Relaxed structures: P42/mnm FeF2(001) on F-43m CdTe(100)

2 cells of FeF2(001) on 2 of CdTe(100), with [1-10] along [001]; the film is strained by −0.1% and −0.1% in the plane and +0.1% along its normal. The learned potential PET-MAD placed the film on the substrate, for up to three pairs of terminations. DFT then relaxed up to 6 Å on each side of the interface, with the rest of the substrate held and the rest of the film rigid, and the same atoms of each slab alone.

The interface (14 Cd, 56 F, 28 Fe and 14 Te atoms), relaxed in r2SCAN+rVV10:
112
Lattice="4.6152 4.6152 0 -4.6152 4.6152 0 0 0 57.6" pbc="T T F"
Te -0.323 2.311 7.116
Cd 2.305 2.304 7.08
Te 0.319 6.923 7.111
Cd 0 0.001 8.792
Cd 0 4.618 8.796
Te -2.309 4.63 10.442
Te 2.308 4.602 10.442
Cd -2.308 2.308 12.067
Cd 2.308 2.308 12.067
Te 0 2.308 13.699
Te 0 6.923 13.699
Cd 0 0 15.331
Cd 0 4.615 15.331
Te -2.308 4.615 16.962
Te 2.308 4.615 16.962
Cd -2.308 2.308 18.594
Cd 2.308 2.308 18.594
Te 0 2.308 20.226
Te 0 6.923 20.226
Cd 0 0 21.858
Cd 0 4.615 21.858
Te -2.297 4.612 23.444
Te 2.299 4.642 23.445
Cd 2.308 2.319 25.013
Cd -2.308 2.32 25.077
Te 0.02 2.055 26.629
Te -0.019 7.227 26.627
Cd 0.011 4.644 27.528
F -1.202 3.67 29.313
F 1.258 5.629 29.303
Fe -0.024 2.085 29.363
F 3.374 3.947 29.375
F -3.281 5.385 29.363
Fe 0.089 7.218 29.361
F 0.976 3.148 30.896
Fe 2.246 4.649 30.923
Fe -2.18 4.666 30.924
F -0.91 6.167 30.899
F -1.018 1.489 31.05
F 1.083 7.828 31.045
Fe 0.052 2.346 32.625
F -1.269 3.814 32.623
F 3.257 3.773 32.598
F -3.192 5.546 32.597
F 1.334 5.505 32.622
Fe 0.015 6.975 32.625
F -0.894 1.469 34.279
F 0.96 3.235 34.279
Fe -2.275 4.66 34.28
Fe 2.341 4.66 34.28
F -0.894 6.084 34.279
F 0.96 7.851 34.279
Fe 0.033 2.351 35.946
F -1.391 3.732 35.946
F 3.224 3.732 35.946
F -3.156 5.587 35.947
F 1.459 5.587 35.947
Fe 0.033 6.966 35.946
F -0.894 1.469 37.614
F 0.96 3.235 37.614
Fe -2.275 4.66 37.615
Fe 2.341 4.66 37.615
F -0.894 6.084 37.614
F 0.96 7.851 37.614
Fe 0.033 2.351 39.281
F -1.391 3.732 39.281
F 3.224 3.732 39.281
F -3.156 5.587 39.282
F 1.459 5.587 39.282
Fe 0.033 6.966 39.281
F -0.894 1.469 40.949
F 0.96 3.235 40.949
Fe -2.275 4.66 40.95
Fe 2.341 4.66 40.95
F -0.894 6.084 40.949
F 0.96 7.851 40.949
Fe 0.033 2.351 42.616
F -1.391 3.732 42.616
F 3.224 3.732 42.616
F -3.156 5.587 42.617
F 1.459 5.587 42.617
Fe 0.033 6.966 42.616
F -0.894 1.469 44.284
F 0.96 3.235 44.284
Fe -2.275 4.66 44.285
Fe 2.341 4.66 44.285
F -0.894 6.084 44.284
F 0.96 7.851 44.284
Fe 0.033 2.351 45.951
F -1.391 3.732 45.951
F 3.224 3.732 45.951
F -3.156 5.587 45.952
F 1.459 5.587 45.952
Fe 0.033 6.966 45.951
Fe -2.274 4.659 47.482
Fe 2.341 4.659 47.482
F -0.857 1.435 47.552
F 0.921 3.27 47.552
F -0.857 6.05 47.552
F 0.921 7.885 47.552
F -1.351 3.713 49.043
F 3.265 3.713 49.043
F -3.2 5.606 49.044
F 1.416 5.606 49.044
Fe 0.032 2.351 49.239
Fe 0.032 6.966 49.239
Fe -2.275 4.661 50.519
Fe 2.34 4.661 50.519
F -0.961 1.34 50.737
F 1.031 3.365 50.733
F -0.961 5.955 50.737
F 1.031 7.98 50.733

The strained slab of P42/mnm FeF2(001) alone (56 F and 28 Fe atoms), relaxed in r2SCAN+rVV10:
84
Lattice="4.6152 4.6152 0 -4.6152 4.6152 0 0 0 34.56" pbc="T T F"
F -1.267 3.674 6.48
F 3.348 3.677 6.479
F -3.279 5.653 6.479
F 1.336 5.656 6.479
Fe 0.035 2.356 6.63
Fe 0.035 6.975 6.629
Fe -2.272 4.665 8.063
Fe 2.341 4.666 8.063
F -0.913 1.435 8.198
F 0.982 3.28 8.197
F -0.913 6.051 8.196
F 0.983 7.896 8.198
Fe 0.035 2.357 9.82
F -1.343 3.764 9.778
F 3.271 3.764 9.777
F -3.202 5.566 9.778
F 1.412 5.566 9.778
Fe 0.034 6.973 9.82
F -0.892 1.474 11.443
F 0.961 3.24 11.444
Fe -2.273 4.665 11.444
Fe 2.342 4.665 11.444
F -0.892 6.089 11.443
F 0.961 7.855 11.444
Fe 0.035 2.356 13.11
F -1.39 3.737 13.111
F 3.226 3.737 13.111
F -3.155 5.592 13.112
F 1.46 5.592 13.112
Fe 0.035 6.971 13.11
F -0.892 1.474 14.778
F 0.961 3.24 14.778
Fe -2.273 4.665 14.779
Fe 2.342 4.665 14.779
F -0.892 6.089 14.778
F 0.961 7.855 14.778
Fe 0.035 2.356 16.445
F -1.39 3.737 16.446
F 3.226 3.737 16.446
F -3.155 5.592 16.447
F 1.46 5.592 16.447
Fe 0.035 6.971 16.445
F -0.892 1.474 18.113
F 0.961 3.24 18.113
Fe -2.273 4.665 18.114
Fe 2.342 4.665 18.114
F -0.892 6.089 18.113
F 0.961 7.855 18.113
Fe 0.035 2.356 19.78
F -1.39 3.737 19.781
F 3.226 3.737 19.781
F -3.155 5.592 19.782
F 1.46 5.592 19.782
Fe 0.035 6.971 19.78
F -0.892 1.474 21.448
F 0.961 3.24 21.448
Fe -2.273 4.665 21.449
Fe 2.342 4.665 21.449
F -0.892 6.089 21.448
F 0.961 7.855 21.448
Fe 0.035 2.356 23.115
F -1.39 3.737 23.116
F 3.226 3.737 23.116
F -3.155 5.592 23.117
F 1.46 5.592 23.117
Fe 0.035 6.971 23.115
Fe -2.273 4.663 24.646
Fe 2.342 4.663 24.646
F -0.855 1.44 24.717
F 0.922 3.275 24.717
F -0.855 6.055 24.717
F 0.922 7.89 24.717
F -1.349 3.717 26.207
F 3.266 3.717 26.207
F -3.198 5.61 26.208
F 1.417 5.61 26.208
Fe 0.033 2.356 26.404
Fe 0.033 6.971 26.404
Fe -2.274 4.666 27.684
Fe 2.341 4.666 27.684
F -0.96 1.345 27.901
F 1.032 3.369 27.898
F -0.96 5.96 27.901
F 1.032 7.984 27.898

The interface (14 Cd, 56 F, 28 Fe and 14 Te atoms), relaxed in r2SCAN+rVV10:
112
Lattice="4.6152 4.6152 0 -4.6152 4.6152 0 0 0 60.48" pbc="T T F"
Te -0.024 2.299 6.901
Cd 0.002 0.595 8.972
Cd 0.013 4.02 8.962
Te -2.304 4.622 10.486
Te 2.309 4.622 10.497
Cd -2.283 6.926 12.141
Cd 2.286 6.935 12.143
Te 0 2.308 13.763
Te 0 6.923 13.763
Cd 0 0 15.395
Cd 0 4.615 15.395
Te -2.308 4.615 17.027
Te 2.308 4.615 17.027
Cd -2.308 2.308 18.659
Cd 2.308 2.308 18.659
Te 0 2.308 20.29
Te 0 6.923 20.29
Cd 0 0 21.922
Cd 0 4.615 21.922
Te -2.308 4.615 23.554
Te 2.308 4.615 23.554
Cd -2.281 6.929 25.139
Cd 2.328 6.898 25.179
Te 0.047 2.446 26.805
Te -0.002 7.064 26.812
Cd -4.109 4.821 28.347
Cd -0.51 4.813 28.332
Te -2.305 4.006 30.186
F 4.024 4.24 32.241
F 1.46 2.332 32.327
Fe -1.823 5.589 32.335
Fe 2.664 5.492 32.446
F 1.296 6.752 32.394
F -0.29 4.443 32.498
Fe 0.483 3.223 33.905
F -2.764 4.631 33.946
Fe 0.419 7.913 33.876
F -0.949 1.894 33.952
F -1.008 6.588 34.025
F 1.915 4.553 34.103
F 1.323 2.289 35.621
F -0.442 4.18 35.596
F 4.21 4.244 35.616
Fe -1.847 5.56 35.615
Fe 2.778 5.605 35.644
F 1.353 6.967 35.589
F -0.96 1.893 37.276
Fe 0.465 3.274 37.276
F -2.726 4.655 37.275
F 1.889 4.655 37.275
F -0.96 6.508 37.276
Fe 0.465 7.889 37.276
F 1.392 2.393 38.944
F -0.463 4.158 38.943
F 4.152 4.158 38.943
Fe -1.844 5.582 38.943
Fe 2.771 5.582 38.943
F 1.392 7.008 38.944
F -0.96 1.893 40.611
Fe 0.465 3.274 40.611
F -2.726 4.655 40.61
F 1.889 4.655 40.61
F -0.96 6.508 40.611
Fe 0.465 7.889 40.611
F 1.392 2.393 42.279
F -0.463 4.158 42.278
F 4.152 4.158 42.278
Fe -1.844 5.582 42.278
Fe 2.771 5.582 42.278
F 1.392 7.008 42.279
F -0.96 1.893 43.946
Fe 0.465 3.274 43.946
F -2.726 4.655 43.945
F 1.889 4.655 43.945
F -0.96 6.508 43.946
Fe 0.465 7.889 43.946
F 1.392 2.393 45.614
F -0.463 4.158 45.613
F 4.152 4.158 45.613
Fe -1.844 5.582 45.612
Fe 2.771 5.582 45.612
F 1.392 7.008 45.614
F -0.96 1.893 47.281
Fe 0.465 3.274 47.281
F -2.726 4.655 47.28
F 1.889 4.655 47.28
F -0.96 6.508 47.281
Fe 0.465 7.889 47.281
F 1.392 2.393 48.949
F -0.463 4.158 48.948
F 4.152 4.158 48.948
Fe -1.844 5.582 48.947
Fe 2.771 5.582 48.947
F 1.392 7.008 48.949
F -0.925 1.854 50.549
Fe 0.463 3.274 50.478
F -2.76 4.692 50.549
F 1.855 4.692 50.549
F -0.925 6.469 50.549
Fe 0.463 7.89 50.478
F 1.411 2.349 52.04
F -0.482 4.198 52.039
F 4.133 4.198 52.039
F 1.411 6.964 52.04
Fe -1.844 5.58 52.236
Fe 2.771 5.58 52.236
Fe 0.466 3.274 53.516
Fe 0.466 7.889 53.516
F -0.831 1.964 53.73
F -2.855 4.587 53.733
F 1.76 4.587 53.733
F -0.831 6.58 53.73
